Relaxed structures from a DFT study of the C11b MoSi2(110) / 7.1 S atoms per nm² / C11b MoSi2(110) junction

They can include metastable forms and reference structures, such as a clean host or a free molecule. Learned potentials proposed many of the starting structures, and made any amorphous part.

The stack (Mo40S5Si80), relaxed in r2SCAN under constraints:
125
Lattice="9.0347 0 0 4.4961 7.8366 0 0 0 37" pbc="T T F"
Si 1.114 0.645 6.5
Si 5.632 0.645 6.5
Mo 3.383 1.959 6.5
Mo 7.9 1.959 6.5
Si 5.651 3.273 6.5
Si 10.168 3.273 6.5
Si 3.362 4.564 6.5
Si 7.88 4.564 6.5
Mo 5.631 5.877 6.5
Mo 10.148 5.877 6.5
Si 7.899 7.191 6.5
Si 12.417 7.191 6.5
Mo 0 0 8.764
Mo 4.517 0 8.764
Si 2.268 1.314 8.764
Si 6.786 1.314 8.764
Si 4.497 2.604 8.764
Si 9.014 2.604 8.764
Mo 2.248 3.918 8.764
Mo 6.765 3.918 8.764
Si 4.516 5.232 8.764
Si 9.034 5.232 8.764
Si 6.745 6.523 8.764
Si 11.262 6.523 8.764
Si 1.112 0.644 11.031
Si 5.64 0.651 11.027
Mo 3.384 1.962 11.023
Mo 7.894 1.971 11.029
Si 5.653 3.276 11.031
Si 10.162 3.27 11.023
Si 3.366 4.568 11.026
Si 7.876 4.564 11.03
Mo 5.635 5.867 11.024
Mo 10.147 5.878 11.025
Si 7.893 7.19 11.018
Si 12.416 7.191 11.021
Mo 4.518 0.003 13.272
Si 2.264 1.317 13.273
Si 6.804 1.312 13.328
Si 4.499 2.605 13.274
Si 9.022 2.596 13.322
Mo 11.28 3.918 13.281
Si 4.503 5.244 13.312
Si 9.039 5.231 13.27
Si 6.745 6.535 13.306
Si 11.263 6.532 13.293
Mo 4.497 7.831 13.258
Mo 6.764 3.924 13.351
Si 1.153 0.67 15.45
Si 5.614 0.63 15.494
Mo 7.939 1.919 15.543
Mo 3.389 1.965 15.486
Si 3.326 4.568 15.528
Si 7.946 4.652 15.536
Mo 5.601 5.948 15.499
Mo 10.132 5.878 15.492
Si 7.903 7.224 15.527
Si 5.546 3.266 15.562
Si 10.176 3.256 15.55
Si 12.38 7.133 15.604
S 7.044 3.512 17.249
S 7.884 0.483 17.603
S 5.542 6.124 17.936
S 3.412 1.904 17.998
S 10.185 5.753 18.016
Si 6.873 1.052 19.603
Si 4.618 4.913 19.62
Si 2.318 1.001 19.736
Mo 6.947 3.604 19.735
Mo 2.398 3.671 19.732
Si 6.973 6.272 19.66
Mo 4.611 7.63 19.709
Mo 9.155 7.565 19.746
Si 4.728 2.375 19.756
Si 9.191 2.362 19.755
Si 9.1 4.905 19.763
Si 11.488 6.3 19.8
Si 5.766 0.394 21.913
Mo 3.513 1.715 21.925
Si 10.314 3.032 21.924
Si 3.492 4.318 21.921
Mo 5.771 5.624 21.883
Mo 10.284 5.634 21.937
Si 8.041 6.956 21.927
Si 1.236 0.408 21.956
Mo 8.033 1.723 21.968
Si 5.799 3.019 21.961
Si 8.012 4.309 21.973
Si 12.57 6.97 21.954
Si 2.408 1.068 24.203
Si 6.919 1.066 24.21
Si 4.631 2.356 24.2
Si 9.152 2.359 24.197
Mo 2.389 3.673 24.203
Mo 6.895 3.68 24.205
Si 4.653 4.984 24.198
Si 9.174 4.987 24.209
Si 6.883 6.276 24.197
Si 11.4 6.276 24.201
Mo 4.639 7.58 24.201
Mo 9.15 7.59 24.201
Si 1.251 0.399 26.464
Si 5.769 0.399 26.464
Mo 3.52 1.713 26.464
Mo 8.037 1.713 26.464
Si 5.788 3.027 26.464
Si 10.306 3.027 26.464
Si 3.499 4.318 26.464
Si 8.017 4.318 26.464
Mo 5.768 5.631 26.464
Mo 10.285 5.631 26.464
Si 8.036 6.945 26.464
Si 12.554 6.945 26.464
Si 2.405 1.068 28.728
Si 6.923 1.068 28.728
Si 4.634 2.358 28.728
Si 9.151 2.358 28.728
Mo 2.385 3.672 28.728
Mo 6.902 3.672 28.728
Si 4.654 4.986 28.728
Si 9.171 4.986 28.728
Si 6.882 6.277 28.728
Si 11.399 6.277 28.728
Mo 4.633 7.591 28.728
Mo 9.15 7.591 28.728

The stack (Mo40S5Si80), relaxed in r2SCAN under constraints:
125
Lattice="9.0347 0 0 4.4961 7.8366 0 0 0 37" pbc="T T F"
Si 1.114 0.645 6.5
Si 5.632 0.645 6.5
Mo 3.383 1.959 6.5
Mo 7.9 1.959 6.5
Si 5.651 3.273 6.5
Si 10.168 3.273 6.5
Si 3.362 4.564 6.5
Si 7.88 4.564 6.5
Mo 5.631 5.877 6.5
Mo 10.148 5.877 6.5
Si 7.899 7.191 6.5
Si 12.417 7.191 6.5
Mo 0 0 8.764
Mo 4.517 0 8.764
Si 2.268 1.314 8.764
Si 6.786 1.314 8.764
Si 4.497 2.604 8.764
Si 9.014 2.604 8.764
Mo 2.248 3.918 8.764
Mo 6.765 3.918 8.764
Si 4.516 5.232 8.764
Si 9.034 5.232 8.764
Si 6.745 6.523 8.764
Si 11.262 6.523 8.764
Si 1.115 0.646 11.031
Si 5.631 0.647 11.027
Mo 3.385 1.963 11.025
Mo 7.894 1.97 11.027
Si 5.649 3.274 11.03
Si 10.17 3.275 11.025
Si 3.359 4.563 11.028
Si 7.879 4.565 11.031
Mo 5.634 5.868 11.023
Mo 10.147 5.878 11.027
Si 7.901 7.194 11.019
Si 12.413 7.189 11.018
Mo 4.518 0 13.291
Si 2.276 1.32 13.304
Si 6.815 1.317 13.274
Si 4.493 2.599 13.307
Si 9.013 2.588 13.272
Mo 2.246 3.913 13.303
Mo 6.76 3.926 13.345
Si 4.515 5.247 13.267
Si 9.046 5.232 13.301
Si 6.735 6.524 13.255
Si 11.256 6.524 13.315
Mo 4.502 7.83 13.26
Si 5.695 0.712 15.428
Si 1.136 0.68 15.473
Mo 7.923 1.922 15.519
Mo 3.387 1.973 15.496
Si 10.066 3.232 15.493
Si 3.422 4.639 15.472
Mo 10.127 5.896 15.482
Mo 5.593 5.952 15.493
Si 7.793 7.172 15.465
Si 5.569 3.28 15.608
Si 7.92 4.647 15.568
Si 12.377 7.157 15.625
S 2.359 3.731 17.23
S 9.068 7.691 17.212
S 7.079 3.479 17.293
S 7.891 0.481 17.625
S 5.561 6.081 17.98
Si 6.861 1.071 19.624
Si 2.402 1.088 19.678
Si 4.626 2.331 19.7
Mo 6.956 3.617 19.729
Mo 2.4 3.681 19.742
Si 4.602 4.904 19.666
Si 9.208 4.979 19.701
Si 6.999 6.296 19.692
Si 11.384 6.275 19.734
Mo 9.15 7.582 19.736
Mo 4.625 7.651 19.685
Si 9.199 2.386 19.778
Si 1.254 0.416 21.906
Si 5.784 0.401 21.935
Mo 3.525 1.716 21.947
Si 5.798 3.015 21.916
Si 8.034 4.317 21.922
Mo 5.778 5.633 21.877
Si 12.568 6.967 21.901
Mo 8.039 1.722 21.97
Si 10.313 3.027 21.955
Si 3.508 4.325 21.954
Mo 10.295 5.636 21.956
Si 8.045 6.956 21.959
Si 2.407 1.068 24.206
Si 6.929 1.072 24.207
Si 4.647 2.364 24.202
Si 9.156 2.362 24.198
Mo 2.395 3.677 24.205
Mo 6.903 3.686 24.205
Si 4.664 4.991 24.198
Si 9.173 4.986 24.21
Si 6.888 6.279 24.198
Si 11.416 6.286 24.201
Mo 4.647 7.584 24.199
Mo 9.157 7.594 24.204
Si 1.258 0.404 26.464
Si 5.776 0.404 26.464
Mo 3.527 1.717 26.464
Mo 8.044 1.717 26.464
Si 5.795 3.031 26.464
Si 10.313 3.031 26.464
Si 3.506 4.322 26.464
Si 8.024 4.322 26.464
Mo 5.775 5.636 26.464
Mo 10.292 5.636 26.464
Si 8.043 6.949 26.464
Si 12.561 6.949 26.464
Si 2.413 1.072 28.728
Si 6.93 1.072 28.728
Si 4.641 2.363 28.728
Si 9.158 2.363 28.728
Mo 2.392 3.676 28.728
Mo 6.91 3.676 28.728
Si 4.661 4.99 28.728
Si 9.178 4.99 28.728
Si 6.889 6.281 28.728
Si 11.407 6.281 28.728
Mo 4.64 7.595 28.728
Mo 9.158 7.595 28.728

The stack (Mo40S5Si80), relaxed in r2SCAN under constraints:
125
Lattice="9.0347 0 0 4.4961 7.8366 0 0 0 37" pbc="T T F"
Si 1.114 0.645 6.5
Si 5.632 0.645 6.5
Mo 3.383 1.959 6.5
Mo 7.9 1.959 6.5
Si 5.651 3.273 6.5
Si 10.168 3.273 6.5
Si 3.362 4.564 6.5
Si 7.88 4.564 6.5
Mo 5.631 5.877 6.5
Mo 10.148 5.877 6.5
Si 7.899 7.191 6.5
Si 12.417 7.191 6.5
Mo 0 0 8.764
Mo 4.517 0 8.764
Si 2.268 1.314 8.764
Si 6.786 1.314 8.764
Si 4.497 2.604 8.764
Si 9.014 2.604 8.764
Mo 2.248 3.918 8.764
Mo 6.765 3.918 8.764
Si 4.516 5.232 8.764
Si 9.034 5.232 8.764
Si 6.745 6.523 8.764
Si 11.262 6.523 8.764
Si 1.112 0.643 11.023
Si 5.634 0.647 11.021
Mo 3.383 1.959 11.028
Mo 7.9 1.959 11.029
Si 5.653 3.275 11.023
Si 10.166 3.271 11.021
Si 3.363 4.565 11.032
Si 7.876 4.562 11.02
Mo 5.631 5.877 11.026
Mo 10.148 5.877 11.027
Si 7.898 7.19 11.032
Si 12.42 7.193 11.02
Si 2.285 1.322 13.266
Si 6.788 1.32 13.317
Si 4.48 2.596 13.266
Si 9.012 2.598 13.317
Mo 6.766 3.923 13.296
Mo 11.283 3.922 13.301
Si 4.521 5.235 13.315
Si 9.046 5.233 13.26
Si 6.741 6.52 13.315
Si 11.25 6.522 13.26
Mo 4.495 7.832 13.296
Mo 9.013 7.833 13.301
Si 1.195 0.682 15.432
Si 5.57 3.236 15.432
Mo 7.9 1.959 15.469
Si 3.383 4.58 15.538
Si 7.962 4.628 15.46
Mo 5.631 5.877 15.507
Mo 10.148 5.877 15.523
Si 12.334 7.127 15.46
Si 7.878 7.175 15.538
Si 5.679 0.63 15.613
Mo 3.383 1.959 15.56
Si 10.121 3.288 15.614
S 6.761 3.971 17.213
S 4.499 7.786 17.213
S 4.732 1.341 17.654
S 2.034 2.578 17.653
S 10.148 5.877 18.05
Si 2.215 1.263 19.655
Si 6.81 1.331 19.744
Si 8.988 2.589 19.744
Si 4.548 2.656 19.656
Mo 11.282 3.949 19.702
Si 4.536 5.233 19.678
Si 6.723 6.523 19.678
Mo 9.013 7.807 19.701
Mo 9.03 0.01 19.758
Mo 6.768 3.91 19.759
Si 8.899 5.174 19.781
Si 11.395 6.583 19.781
Si 5.612 0.641 21.909
Mo 3.382 1.96 21.931
Si 10.186 3.279 21.909
Si 3.378 4.556 21.916
Mo 10.147 5.879 21.916
Si 7.881 7.201 21.916
Si 1.12 0.654 21.952
Mo 7.899 1.96 21.974
Si 5.644 3.266 21.952
Si 7.866 4.56 21.997
Mo 5.63 5.878 21.956
Si 12.428 7.197 21.997
Mo 0.002 0.002 24.215
Si 2.273 1.319 24.203
Si 6.775 1.311 24.219
Si 4.491 2.602 24.203
Si 9.023 2.609 24.219
Mo 6.762 3.918 24.215
Mo 11.281 3.925 24.209
Si 4.511 5.228 24.216
Si 9.035 5.234 24.215
Si 6.749 6.529 24.216
Si 11.259 6.523 24.215
Mo 9.013 7.832 24.209
Si 1.113 0.646 26.474
Si 5.631 0.646 26.474
Mo 3.382 1.96 26.474
Mo 7.899 1.96 26.474
Si 5.65 3.274 26.474
Si 10.168 3.274 26.474
Si 3.361 4.565 26.474
Si 7.879 4.565 26.474
Mo 5.63 5.879 26.474
Mo 10.147 5.879 26.474
Si 7.898 7.192 26.474
Si 12.416 7.192 26.474
Mo 4.517 0.001 28.738
Mo 9.034 0.001 28.738
Si 2.268 1.315 28.738
Si 6.785 1.315 28.738
Si 4.496 2.606 28.738
Si 9.013 2.606 28.738
Mo 6.765 3.919 28.738
Mo 11.282 3.919 28.738
Si 4.516 5.233 28.738
Si 9.033 5.233 28.738
Si 6.744 6.524 28.738
Si 11.261 6.524 28.738

The stack (Mo41S5Si82), relaxed in r2SCAN under constraints:
128
Lattice="9.0347 0 0 4.4961 7.8366 0 0 0 37" pbc="T T F"
Si 1.114 0.645 6.5
Si 5.632 0.645 6.5
Mo 3.383 1.959 6.5
Mo 7.9 1.959 6.5
Si 5.651 3.273 6.5
Si 10.168 3.273 6.5
Si 3.362 4.564 6.5
Si 7.88 4.564 6.5
Mo 5.631 5.877 6.5
Mo 10.148 5.877 6.5
Si 7.899 7.191 6.5
Si 12.417 7.191 6.5
Mo 0 0 8.764
Mo 4.517 0 8.764
Si 2.268 1.314 8.764
Si 6.786 1.314 8.764
Si 4.497 2.604 8.764
Si 9.014 2.604 8.764
Mo 2.248 3.918 8.764
Mo 6.765 3.918 8.764
Si 4.516 5.232 8.764
Si 9.034 5.232 8.764
Si 6.745 6.523 8.764
Si 11.262 6.523 8.764
Si 1.115 0.645 11.022
Si 5.63 0.643 11.031
Mo 3.38 1.964 11.031
Mo 7.903 1.951 11.024
Si 5.651 3.272 11.023
Si 10.17 3.272 11.036
Si 3.363 4.564 11.018
Si 7.881 4.563 11.013
Mo 5.627 5.882 11.03
Mo 10.152 5.872 11.034
Si 7.902 7.195 11.027
Si 12.417 7.189 11.017
Mo 4.517 0.004 13.302
Si 2.278 1.322 13.295
Si 6.784 1.32 13.293
Si 4.493 2.597 13.29
Si 8.999 2.599 13.293
Mo 6.77 3.915 13.26
Mo 11.284 3.924 13.331
Si 4.515 5.212 13.298
Si 9.026 5.246 13.292
Si 6.753 6.515 13.282
Si 11.252 6.52 13.28
Mo 13.529 7.835 13.303
Si 1.206 0.542 15.45
Si 5.623 3.243 15.443
Si 5.68 0.722 15.545
Si 10.121 3.309 15.452
Si 7.873 4.608 15.528
Mo 5.653 5.8 15.462
Si 12.41 7.128 15.498
Mo 3.396 1.917 15.563
Mo 7.878 2.009 15.553
Mo 10.124 5.918 15.553
Si 7.853 7.105 15.598
Si 3.384 4.638 15.704
S 8.496 0.224 17.495
S 3.112 0.468 17.564
Mo 10.147 1.955 17.617
Si 10.187 4.529 17.594
Si 3.407 3.323 17.682
S 7.945 3.317 17.654
S 10.3 7.285 17.75
S 5.715 5.477 18.049
Si 4.518 2.668 19.638
Si 11.216 6.608 19.75
Mo 4.384 0.077 19.756
Mo 6.713 3.962 19.83
Mo 11.121 4.037 19.815
Si 4.331 5.324 19.814
Si 6.674 6.626 19.792
Mo 8.877 0.18 19.861
Si 2.149 1.36 19.882
Si 6.645 1.403 19.939
Si 8.903 2.717 19.95
Si 8.877 5.326 19.872
Mo 3.28 2.055 22.029
Si 5.541 3.36 22.033
Mo 5.518 5.972 22.008
Mo 10.038 5.968 22.043
Si 1.009 0.747 22.085
Si 5.502 0.734 22.06
Mo 7.789 2.037 22.12
Si 10.064 3.364 22.093
Si 3.251 4.648 22.072
Si 7.766 4.643 22.064
Si 7.804 7.272 22.052
Si 12.296 7.295 22.072
Mo 4.405 0.092 24.316
Mo 8.931 0.081 24.327
Si 2.165 1.406 24.323
Si 6.671 1.405 24.342
Si 4.389 2.699 24.33
Mo 6.65 4.02 24.319
Mo 11.178 4.012 24.323
Si 4.41 5.326 24.328
Si 8.925 5.327 24.324
Si 6.633 6.614 24.331
Si 11.153 6.614 24.336
Si 8.906 2.697 24.354
Si 1.005 0.738 26.59
Si 5.523 0.738 26.59
Mo 3.274 2.051 26.59
Mo 7.791 2.051 26.59
Si 5.542 3.365 26.59
Si 10.059 3.365 26.59
Si 3.253 4.656 26.59
Si 7.771 4.656 26.59
Mo 5.522 5.97 26.59
Mo 10.039 5.97 26.59
Si 7.79 7.283 26.59
Si 12.307 7.283 26.59
Mo 4.408 0.092 28.854
Mo 8.926 0.092 28.854
Si 2.159 1.406 28.854
Si 6.677 1.406 28.854
Si 4.388 2.697 28.854
Si 8.905 2.697 28.854
Mo 6.656 4.01 28.854
Mo 11.174 4.01 28.854
Si 4.407 5.324 28.854
Si 8.925 5.324 28.854
Si 6.636 6.615 28.854
Si 11.153 6.615 28.854

The stack (Mo40S5Si80), relaxed in r2SCAN under constraints:
125
Lattice="9.0347 0 0 4.4961 7.8366 0 0 0 37" pbc="T T F"
Si 1.114 0.645 6.5
Si 5.632 0.645 6.5
Mo 3.383 1.959 6.5
Mo 7.9 1.959 6.5
Si 5.651 3.273 6.5
Si 10.168 3.273 6.5
Si 3.362 4.564 6.5
Si 7.88 4.564 6.5
Mo 5.631 5.877 6.5
Mo 10.148 5.877 6.5
Si 7.899 7.191 6.5
Si 12.417 7.191 6.5
Mo 0 0 8.764
Mo 4.517 0 8.764
Si 2.268 1.314 8.764
Si 6.786 1.314 8.764
Si 4.497 2.604 8.764
Si 9.014 2.604 8.764
Mo 2.248 3.918 8.764
Mo 6.765 3.918 8.764
Si 4.516 5.232 8.764
Si 9.034 5.232 8.764
Si 6.745 6.523 8.764
Si 11.262 6.523 8.764
Si 1.122 0.645 11.038
Mo 3.382 1.964 11.017
Mo 7.903 1.963 11.013
Si 5.655 3.271 11.025
Si 10.161 3.27 11.016
Si 3.367 4.567 11.015
Si 7.881 4.566 11.038
Mo 5.637 5.876 11.032
Mo 10.146 5.872 11.014
Si 7.891 7.187 11.034
Si 12.415 7.192 11.023
Si 5.628 0.643 11.052
Mo 11.272 3.921 13.244
Mo 4.555 0.028 13.254
Mo 9.024 0.018 13.293
Si 2.308 1.292 13.302
Si 6.797 1.315 13.27
Si 4.495 2.618 13.289
Si 9.029 2.61 13.292
Mo 6.775 3.902 13.316
Si 4.511 5.242 13.275
Si 9.006 5.276 13.305
Si 11.247 6.514 13.28
Si 6.761 6.541 13.399
Si 3.358 4.574 15.422
Si 1.227 0.717 15.455
Si 5.705 0.697 15.504
Mo 7.958 1.883 15.531
Mo 3.393 2.033 15.531
Si 5.622 3.25 15.534
Si 10.183 3.271 15.463
Si 7.954 4.562 15.539
Mo 10.143 5.838 15.532
Mo 5.522 5.869 15.516
Si 12.333 7.14 15.477
S 8.76 7.758 16.905
S 6.518 4.504 17.304
Si 4.776 7.533 17.318
S 8.141 1.949 18.017
S 3.337 2.522 18.039
S 10.524 5.638 17.99
Mo 9.112 0.285 19.704
Mo 4.543 0.387 19.722
Si 6.721 1.628 19.698
Si 9.154 3.041 19.738
Si 9.027 5.588 19.682
Si 6.803 6.877 19.746
Si 11.362 6.906 19.664
Si 2.225 1.592 19.771
Si 4.65 3.034 19.797
Mo 11.388 4.205 19.78
Mo 6.809 4.32 19.755
Si 4.562 5.569 19.778
Si 5.688 0.962 21.95
Mo 7.967 2.287 21.9
Mo 10.213 6.215 21.93
Si 7.97 7.525 21.932
Si 1.18 0.963 21.996
Mo 3.458 2.273 21.956
Si 5.728 3.618 21.997
Si 10.254 3.607 21.973
Si 3.43 4.895 21.961
Si 7.952 4.906 21.968
Mo 5.7 6.211 21.99
Si 12.484 7.507 21.96
Mo 4.589 0.328 24.224
Mo 9.095 0.339 24.218
Si 2.34 1.642 24.231
Si 6.853 1.643 24.225
Si 4.565 2.931 24.231
Si 9.082 2.935 24.227
Mo 6.842 4.241 24.221
Mo 11.35 4.25 24.223
Si 4.583 5.562 24.236
Si 9.105 5.567 24.222
Si 6.819 6.855 24.234
Si 11.327 6.854 24.223
Si 1.183 0.975 26.488
Si 5.701 0.975 26.488
Mo 3.452 2.289 26.488
Mo 7.969 2.289 26.488
Si 5.72 3.602 26.488
Si 10.238 3.602 26.488
Si 3.431 4.893 26.488
Si 7.949 4.893 26.488
Mo 5.7 6.207 26.488
Mo 10.217 6.207 26.488
Si 7.968 7.521 26.488
Si 12.486 7.521 26.488
Mo 4.586 0.329 28.752
Mo 9.104 0.329 28.752
Si 2.338 1.643 28.752
Si 6.855 1.643 28.752
Si 4.566 2.934 28.752
Si 9.083 2.934 28.752
Mo 6.835 4.248 28.752
Mo 11.352 4.248 28.752
Si 4.586 5.562 28.752
Si 9.103 5.562 28.752
Si 6.814 6.852 28.752
Si 11.331 6.852 28.752

The stack (Mo41S5Si82), relaxed in r2SCAN under constraints:
128
Lattice="9.0347 0 0 4.4961 7.8366 0 0 0 37" pbc="T T F"
Si 1.114 0.645 6.5
Si 5.632 0.645 6.5
Mo 3.383 1.959 6.5
Mo 7.9 1.959 6.5
Si 5.651 3.273 6.5
Si 10.168 3.273 6.5
Si 3.362 4.564 6.5
Si 7.88 4.564 6.5
Mo 5.631 5.877 6.5
Mo 10.148 5.877 6.5
Si 7.899 7.191 6.5
Si 12.417 7.191 6.5
Mo 0 0 8.764
Mo 4.517 0 8.764
Si 2.268 1.314 8.764
Si 6.786 1.314 8.764
Si 4.497 2.604 8.764
Si 9.014 2.604 8.764
Mo 2.248 3.918 8.764
Mo 6.765 3.918 8.764
Si 4.516 5.232 8.764
Si 9.034 5.232 8.764
Si 6.745 6.523 8.764
Si 11.262 6.523 8.764
Si 1.109 0.642 11.031
Si 5.632 0.642 11.018
Mo 7.905 1.947 11.028
Mo 3.378 1.957 11.025
Si 5.649 3.27 11.023
Si 10.168 3.272 11.02
Si 3.363 4.564 11.03
Si 7.884 4.561 11.013
Mo 5.624 5.884 11.03
Mo 10.152 5.876 11.037
Si 7.901 7.19 11.027
Si 12.418 7.191 11.026
Mo 6.762 3.902 13.245
Mo 4.514 0.002 13.296
Si 2.263 1.318 13.281
Si 6.782 1.307 13.295
Si 4.478 2.598 13.274
Si 9.007 2.604 13.287
Mo 2.248 3.919 13.313
Si 4.523 5.233 13.318
Si 9.032 5.218 13.304
Si 6.733 6.488 13.267
Si 11.273 6.536 13.291
Mo 0.002 0.002 13.355
Si 5.639 3.214 15.407
Si 7.847 7.119 15.41
Si 1.23 0.609 15.518
Mo 3.377 1.923 15.545
Mo 7.844 2.021 15.502
Si 10.075 3.27 15.52
Si 3.362 4.598 15.514
Mo 10.147 5.843 15.494
Si 5.694 0.622 15.625
Si 7.869 4.539 15.559
Mo 5.627 5.8 15.574
Si 12.294 7.21 15.674
S 4.702 7.35 17.443
S 8.614 5.513 17.482
S 4.703 0.916 17.603
Si 10.516 4.396 17.628
Mo 10.059 1.836 17.724
Si 3.655 2.979 17.777
S 5.491 4.402 17.796
S 7.685 2.198 17.981
Si 2.446 0.974 19.682
Si 6.941 0.974 19.779
Mo 2.383 3.748 19.829
Mo 6.855 3.753 19.852
Si 4.6 5.088 19.894
Si 9.125 5.101 19.861
Si 11.39 6.313 19.871
Mo 4.68 7.561 19.893
Si 4.719 2.362 20.01
Si 9.181 2.551 19.962
Si 6.925 6.328 19.979
Mo 9.187 7.64 19.971
Si 5.787 0.445 22.127
Si 1.278 0.453 22.08
Mo 3.519 1.768 22.122
Mo 8.052 1.757 22.069
Si 5.814 3.093 22.122
Si 10.332 3.065 22.138
Si 3.515 4.355 22.137
Si 8.015 4.379 22.116
Mo 10.307 5.66 22.131
Si 8.047 6.991 22.148
Si 12.56 6.985 22.106
Mo 5.771 5.686 22.153
Si 2.41 1.109 24.398
Si 6.936 1.11 24.394
Si 4.643 2.401 24.381
Si 9.159 2.397 24.38
Mo 2.394 3.714 24.393
Mo 6.916 3.708 24.386
Si 4.66 5.032 24.402
Si 9.179 5.026 24.396
Si 6.888 6.323 24.393
Si 11.412 6.322 24.386
Mo 4.637 7.642 24.385
Mo 9.163 7.635 24.384
Si 1.26 0.44 26.652
Si 5.777 0.44 26.652
Mo 3.528 1.754 26.652
Mo 8.045 1.754 26.652
Si 5.796 3.067 26.652
Si 10.314 3.067 26.652
Si 3.508 4.358 26.652
Si 8.025 4.358 26.652
Mo 5.776 5.672 26.652
Mo 10.293 5.672 26.652
Si 8.044 6.986 26.652
Si 12.562 6.986 26.652
Si 2.414 1.108 28.916
Si 6.931 1.108 28.916
Si 4.642 2.399 28.916
Si 9.16 2.399 28.916
Mo 2.393 3.713 28.916
Mo 6.911 3.713 28.916
Si 4.662 5.027 28.916
Si 9.179 5.027 28.916
Si 6.89 6.317 28.916
Si 11.408 6.317 28.916
Mo 4.641 7.631 28.916
Mo 9.159 7.631 28.916

The stack (Mo41S5Si82), relaxed in r2SCAN under constraints:
128
Lattice="9.0347 0 0 4.4961 7.8366 0 0 0 37" pbc="T T F"
Si 1.114 0.645 6.5
Si 5.632 0.645 6.5
Mo 3.383 1.959 6.5
Mo 7.9 1.959 6.5
Si 5.651 3.273 6.5
Si 10.168 3.273 6.5
Si 3.362 4.564 6.5
Si 7.88 4.564 6.5
Mo 5.631 5.877 6.5
Mo 10.148 5.877 6.5
Si 7.899 7.191 6.5
Si 12.417 7.191 6.5
Mo 0 0 8.764
Mo 4.517 0 8.764
Si 2.268 1.314 8.764
Si 6.786 1.314 8.764
Si 4.497 2.604 8.764
Si 9.014 2.604 8.764
Mo 2.248 3.918 8.764
Mo 6.765 3.918 8.764
Si 4.516 5.232 8.764
Si 9.034 5.232 8.764
Si 6.745 6.523 8.764
Si 11.262 6.523 8.764
Si 1.113 0.645 11.026
Si 5.631 0.64 11.024
Mo 3.381 1.963 11.023
Mo 7.904 1.954 11.026
Si 5.652 3.272 11.03
Si 10.166 3.273 11.037
Si 3.36 4.561 11.029
Si 7.881 4.56 11.022
Mo 5.627 5.878 11.028
Mo 10.148 5.868 11.03
Si 7.896 7.185 11.016
Si 12.415 7.187 11.014
Si 2.292 1.334 13.273
Si 6.786 1.31 13.27
Si 4.488 2.593 13.283
Si 9.013 2.611 13.323
Mo 2.246 3.917 13.327
Mo 6.768 3.908 13.281
Si 4.513 5.217 13.298
Si 9.017 5.222 13.319
Si 6.75 6.503 13.286
Si 11.248 6.512 13.273
Mo 9.003 7.826 13.265
Mo 13.527 7.833 13.299
Si 1.246 0.613 15.363
Si 5.641 0.662 15.432
Si 5.623 3.261 15.43
Mo 7.857 1.964 15.525
Mo 5.607 5.857 15.511
Mo 10.125 5.916 15.496
Si 12.29 7.21 15.508
Mo 3.441 1.897 15.589
Si 10.073 3.357 15.599
Si 3.348 4.663 15.624
Si 7.886 7.103 15.596
Si 7.849 4.61 15.688
S 4.529 7.485 17.392
S 3.181 3.464 17.532
S 3.377 0.383 17.613
Mo 1.264 1.771 17.599
Si 8.39 3.385 17.682
S 6.518 2.038 17.811
Si 5.9 5.407 17.973
S 10.18 6.067 18.048
Si 6.948 0.945 19.794
Si 9.181 2.337 19.848
Si 4.626 4.865 19.841
Si 9.178 4.91 19.823
Si 11.528 6.209 19.828
Si 6.991 6.259 19.821
Mo 4.672 7.536 19.847
Si 2.436 0.981 19.928
Mo 2.455 3.529 19.888
Mo 6.947 3.608 19.857
Mo 9.155 7.578 19.856
Si 4.697 2.293 19.984
Mo 5.813 5.572 22.044
Mo 10.334 5.569 22.043
Si 1.292 0.335 22.104
Si 5.805 0.348 22.078
Mo 8.08 1.644 22.088
Mo 3.551 1.655 22.149
Si 10.336 2.949 22.099
Si 5.834 2.962 22.113
Si 3.54 4.241 22.105
Si 8.065 4.253 22.089
Si 8.087 6.892 22.078
Si 12.594 6.898 22.088
Mo 6.946 3.611 24.348
Si 2.444 0.998 24.376
Si 6.965 0.996 24.359
Si 4.677 2.293 24.37
Si 9.191 2.29 24.356
Mo 2.422 3.615 24.359
Si 4.696 4.921 24.353
Si 9.216 4.92 24.356
Si 6.927 6.208 24.353
Si 11.441 6.208 24.353
Mo 4.676 7.515 24.352
Mo 9.199 7.513 24.351
Si 1.294 0.329 26.619
Si 5.812 0.329 26.619
Mo 3.563 1.643 26.619
Mo 8.08 1.643 26.619
Si 5.831 2.956 26.619
Si 10.349 2.956 26.619
Si 3.542 4.247 26.619
Si 8.06 4.247 26.619
Mo 5.811 5.561 26.619
Mo 10.328 5.561 26.619
Si 8.079 6.875 26.619
Si 12.597 6.875 26.619
Si 2.448 0.997 28.883
Si 6.966 0.997 28.883
Si 4.677 2.288 28.883
Si 9.194 2.288 28.883
Mo 2.428 3.602 28.883
Mo 6.945 3.602 28.883
Si 4.697 4.915 28.883
Si 9.214 4.915 28.883
Si 6.925 6.206 28.883
Si 11.442 6.206 28.883
Mo 4.676 7.52 28.883
Mo 9.193 7.52 28.883
